Relaxed structures: R-3m KPrO2(10-14) on P-31m SrSb2O6(10-12)

4 cells of KPrO2(10-14) on 2 of SrSb2O6(10-12), with [04-4-1] along [1-210]; the film is strained by +2.6% and −0.2% in the plane and −0.6% along its normal. The learned potential PET-MAD placed the film on the substrate, for up to three pairs of terminations. DFT then relaxed up to 6 Å on each side of the interface, with the rest of the substrate held and the rest of the film rigid, and the same atoms of each slab alone.

The interface (28 K, 152 O, 28 Pr, 32 Sb and 16 Sr atoms), relaxed in r2SCAN+rVV10:
256
Lattice="10.5722 0 0 0 10.603 0 0 0 50.4" pbc="T T F"
O 2.019 6.416 7.235
O 7.306 6.416 7.235
O 3.182 9.715 7.243
O 8.468 9.715 7.243
Sb 2.913 7.898 7.907
Sb 8.199 7.898 7.907
O 1.011 0.944 8.044
O 6.298 0.944 8.044
Sr 2.601 4.292 8.362
Sr 7.887 4.292 8.362
O 3.613 1.902 8.607
O 8.899 1.902 8.607
O 4.485 7.19 8.574
O 9.771 7.19 8.574
Sb 2.609 0.16 8.878
Sb 7.896 0.16 8.878
O 1.994 8.863 9.35
O 7.28 8.863 9.35
O 0.602 3.425 9.505
O 5.888 3.425 9.505
Sb 5.278 1.492 9.645
Sb 10.564 1.492 9.645
O 4.269 10.4 9.939
O 9.555 10.4 9.939
O 1.643 0.798 10.544
O 6.929 0.798 10.544
O 3.609 4.824 10.473
O 8.895 4.824 10.473
Sr 5.269 8.167 10.602
Sr 10.555 8.167 10.602
O 1.004 5.806 11.008
O 6.29 5.806 11.008
Sb 5.278 4.102 11.296
Sb 10.564 4.102 11.296
O 4.623 2.235 11.41
O 9.909 2.235 11.41
O 3.295 7.29 11.912
O 8.581 7.29 11.912
Sb 2.633 5.421 12.099
Sb 7.919 5.421 12.099
O 1.636 3.708 12.358
O 6.922 3.708 12.358
O 0.996 8.791 12.771
O 6.282 8.791 12.771
Sr 2.643 1.441 12.857
Sr 7.929 1.441 12.857
O 4.29 4.694 12.943
O 9.576 4.694 12.943
O 3.639 9.764 13.34
O 8.925 9.764 13.34
Sb 2.643 8.06 13.627
Sb 7.929 8.06 13.627
O 1.992 6.184 13.814
O 7.279 6.184 13.814
O 0.651 0.651 14.21
O 5.937 0.651 14.21
Sb 0 9.378 14.397
Sb 5.286 9.378 14.397
O 4.29 7.674 14.684
O 9.576 7.674 14.684
O 3.639 2.141 15.08
O 8.925 2.141 15.08
Sr 0 5.394 15.166
Sr 5.286 5.394 15.166
O 1.647 8.647 15.252
O 6.933 8.647 15.252
O 0.996 3.114 15.648
O 6.282 3.114 15.648
Sb 0 1.41 15.936
Sb 5.286 1.41 15.936
O 4.636 10.137 16.122
O 9.922 10.137 16.122
O 3.294 4.604 16.519
O 8.58 4.604 16.519
Sb 2.643 2.728 16.705
Sb 7.929 2.728 16.705
O 1.647 1.024 16.993
O 6.933 1.024 16.993
O 0.996 6.094 17.389
O 6.282 6.094 17.389
Sr 2.643 9.347 17.475
Sr 7.929 9.347 17.475
O 4.29 1.997 17.561
O 9.576 1.997 17.561
O 3.639 7.067 17.957
O 8.925 7.067 17.957
Sb 2.643 5.363 18.244
Sb 7.929 5.363 18.244
O 1.992 3.487 18.431
O 7.279 3.487 18.431
O 0.651 8.557 18.828
O 5.937 8.557 18.828
Sb 0 6.681 19.014
Sb 5.286 6.681 19.014
O 4.29 4.977 19.301
O 9.576 4.977 19.301
O 3.639 10.047 19.698
O 8.925 10.047 19.698
Sr 0 2.697 19.784
Sr 5.286 2.697 19.784
O 1.65 5.966 19.871
O 6.943 5.977 19.874
O 0.977 0.42 20.289
O 6.271 0.414 20.284
Sb 5.286 9.299 20.543
Sb 10.566 9.305 20.55
O 4.613 7.447 20.729
O 9.914 7.444 20.741
O 3.27 1.907 21.111
O 8.571 1.902 21.13
Sb 2.645 0.034 21.299
Sb 7.93 0.031 21.315
O 6.923 8.946 21.624
O 1.63 8.955 21.631
O 6.31 3.446 21.945
O 0.998 3.413 21.986
Sr 2.628 6.696 22.21
O 4.279 9.882 22.159
O 9.559 9.882 22.182
Sr 7.965 6.71 22.263
O 3.649 4.375 22.482
O 8.953 4.373 22.565
Sb 2.658 2.696 22.843
Sb 7.926 2.705 22.835
O 2.1 0.771 23.067
O 7.303 0.798 23.054
O 5.888 5.946 23.378
O 0.563 5.93 23.47
Sb 0.027 3.981 23.637
Sb 5.295 4.044 23.551
O 4.322 2.297 23.848
O 9.551 2.266 23.893
Sr 5.305 0.023 24.201
Sr 0.133 0.088 24.259
O 6.881 3.22 24.446
O 1.637 3.161 24.459
O 3.283 7.174 24.54
O 8.476 6.889 24.796
O 5.895 8.481 24.932
Sb 5.049 6.798 25.003
Sb 10.306 6.648 25.143
O 0.402 8.428 25.101
O 4.627 4.775 25.213
O 10.02 4.656 25.359
K 8.326 2.058 26.415
O 0.282 0.864 26.752
O 5.42 6.56 26.936
K 2.618 6.617 27.134
O 10.439 6.639 27.141
Pr 7.84 6.617 27.241
Pr 5.193 3.736 27.309
Pr 2.629 1.262 27.368
O 5.051 1.388 27.372
Pr 10.55 9.272 27.414
K 5.583 9.35 27.446
K 0.33 3.804 27.488
O 2.92 3.554 27.62
O 7.558 4.244 27.623
O 8.287 8.851 27.556
O 2.47 9.453 27.629
O 2.756 1.099 29.697
O 5.407 3.736 29.739
O 8.106 6.434 29.679
O 0.168 9.027 29.778
Pr 5.266 1.311 29.921
Pr 7.832 3.994 29.898
K 5.178 6.614 29.889
Pr 2.609 9.258 29.915
K 10.438 1.317 29.96
Pr 10.498 6.613 29.984
K 7.904 9.285 30.012
K 2.647 3.953 30.072
O 10.305 4.204 30.14
O 2.347 6.806 30.129
O 5.045 9.49 30.148
O 7.649 1.553 30.161
O 5.334 1.222 32.354
O 7.977 3.873 32.354
O 0.048 6.524 32.354
O 2.691 9.175 32.354
K 2.489 1.409 32.549
Pr 7.774 1.414 32.545
K 5.132 4.059 32.549
Pr 10.417 4.064 32.545
Pr 2.487 6.715 32.545
K 7.775 6.71 32.549
Pr 5.13 9.366 32.545
K 10.418 9.361 32.549
O 10.217 1.6 32.736
O 2.288 4.251 32.736
O 4.931 6.901 32.736
O 7.574 9.552 32.736
O 7.906 1.294 34.951
O 10.549 3.945 34.951
O 2.62 6.596 34.951
O 5.263 9.246 34.951
K 5.06 1.48 35.146
Pr 10.345 1.486 35.143
Pr 2.416 4.136 35.143
K 7.703 4.131 35.146
Pr 5.059 6.787 35.143
K 10.346 6.782 35.146
K 2.417 9.433 35.146
Pr 7.702 9.438 35.143
O 2.216 1.672 35.333
O 4.859 4.322 35.333
O 7.502 6.973 35.333
O 10.145 9.624 35.333
O 10.477 1.366 37.548
O 2.548 4.017 37.548
O 5.191 6.668 37.548
O 7.834 9.318 37.548
Pr 2.344 1.557 37.74
K 7.632 1.552 37.743
Pr 4.987 4.208 37.74
K 10.275 4.203 37.743
K 2.346 6.854 37.743
Pr 7.63 6.859 37.74
K 4.989 9.505 37.743
Pr 10.274 9.509 37.74
O 4.788 1.743 37.93
O 7.431 4.394 37.93
O 10.074 7.045 37.93
O 2.145 9.696 37.93
O 2.495 1.398 40.165
O 5.138 4.049 40.165
O 7.781 6.7 40.165
O 10.424 9.35 40.165
K 10.23 1.595 40.348
K 2.301 4.245 40.348
K 4.944 6.896 40.348
K 7.587 9.547 40.348
Pr 4.922 1.623 40.401
Pr 7.565 4.274 40.401
Pr 10.208 6.924 40.401
Pr 2.279 9.575 40.401
O 7.384 1.802 40.609
O 10.027 4.453 40.609
O 2.098 7.104 40.609
O 4.741 9.755 40.609
O 5.091 1.448 42.753
O 7.734 4.099 42.753
O 10.377 6.749 42.753
O 2.448 9.4 42.753
Pr 7.586 1.6 42.936
Pr 10.229 4.251 42.936
Pr 2.3 6.902 42.936
Pr 4.942 9.552 42.936
O 9.931 1.911 43.001
O 2.002 4.562 43.001
O 4.645 7.213 43.001
O 7.288 9.864 43.001
K 2.226 1.665 43.094
K 4.87 4.315 43.094
K 7.513 6.966 43.094
K 10.156 9.617 43.094

The strained slab of R-3m KPrO2(10-14) alone (28 K, 56 O and 28 Pr atoms), relaxed in r2SCAN+rVV10:
112
Lattice="10.5722 0 0 0 10.603 0 0 0 30.24" pbc="T T F"
K 7.968 1.279 7.207
K 0.041 3.93 7.21
K 2.682 6.58 7.209
K 5.325 9.23 7.209
O 0.269 1.034 7.318
O 2.911 3.685 7.318
O 5.555 6.336 7.318
O 8.198 8.987 7.318
Pr 2.618 1.335 7.429
Pr 5.261 3.986 7.429
Pr 7.904 6.636 7.429
Pr 10.547 9.287 7.429
O 5.108 1.493 7.534
O 7.751 4.144 7.533
O 10.394 6.795 7.534
O 2.465 9.445 7.534
O 2.798 1.153 9.711
O 5.441 3.804 9.711
O 8.085 6.455 9.711
O 0.155 9.105 9.711
Pr 5.273 1.326 9.89
Pr 7.916 3.976 9.89
Pr 10.559 6.628 9.89
Pr 2.63 9.278 9.89
K 7.879 9.315 9.949
K 10.522 1.362 9.95
K 2.593 4.013 9.95
K 5.237 6.664 9.951
O 7.686 1.562 10.104
O 10.329 4.213 10.104
O 2.4 6.864 10.104
O 5.043 9.515 10.104
O 5.375 1.236 12.335
O 8.018 3.886 12.335
O 0.089 6.537 12.335
O 2.732 9.188 12.335
K 2.529 1.422 12.53
Pr 7.814 1.427 12.527
K 5.172 4.072 12.53
Pr 10.457 4.078 12.527
Pr 2.528 6.728 12.527
K 7.816 6.723 12.53
Pr 5.171 9.379 12.527
K 10.459 9.374 12.53
O 10.257 1.613 12.717
O 2.328 4.264 12.717
O 4.971 6.914 12.717
O 7.614 9.565 12.717
O 7.946 1.307 14.932
O 0.017 3.958 14.932
O 2.66 6.609 14.932
O 5.303 9.26 14.932
K 5.101 1.494 15.127
Pr 10.386 1.499 15.124
Pr 2.456 4.149 15.124
K 7.744 4.144 15.127
Pr 5.099 6.8 15.124
K 10.387 6.795 15.127
K 2.458 9.446 15.127
Pr 7.742 9.451 15.124
O 2.257 1.685 15.314
O 4.9 4.335 15.314
O 7.543 6.986 15.314
O 10.186 9.637 15.314
O 10.518 1.379 17.529
O 2.589 4.03 17.529
O 5.232 6.681 17.529
O 7.875 9.331 17.529
Pr 2.385 1.57 17.721
K 7.672 1.565 17.724
Pr 5.028 4.221 17.721
K 10.315 4.216 17.724
K 2.386 6.867 17.724
Pr 7.671 6.872 17.721
K 5.029 9.518 17.724
Pr 10.314 9.523 17.721
O 4.828 1.756 17.911
O 7.471 4.407 17.911
O 10.114 7.058 17.911
O 2.185 9.709 17.911
O 2.535 1.411 20.147
O 5.178 4.062 20.147
O 7.821 6.713 20.147
O 10.464 9.363 20.147
K 10.271 1.608 20.329
K 2.342 4.258 20.329
K 4.985 6.909 20.329
K 7.628 9.56 20.329
Pr 4.963 1.636 20.382
Pr 7.606 4.287 20.382
Pr 10.249 6.937 20.382
Pr 2.32 9.588 20.382
O 7.425 1.815 20.59
O 10.068 4.466 20.59
O 2.139 7.117 20.59
O 4.782 9.768 20.59
O 5.131 1.461 22.735
O 7.774 4.112 22.735
O 10.418 6.763 22.735
O 2.488 9.413 22.735
Pr 7.626 1.613 22.917
Pr 10.269 4.264 22.917
Pr 2.34 6.915 22.917
Pr 4.983 9.566 22.917
O 9.972 1.924 22.983
O 2.042 4.575 22.983
O 4.685 7.226 22.983
O 7.329 9.877 22.983
K 2.267 1.678 23.075
K 4.91 4.328 23.075
K 7.553 6.979 23.075
K 10.196 9.63 23.075
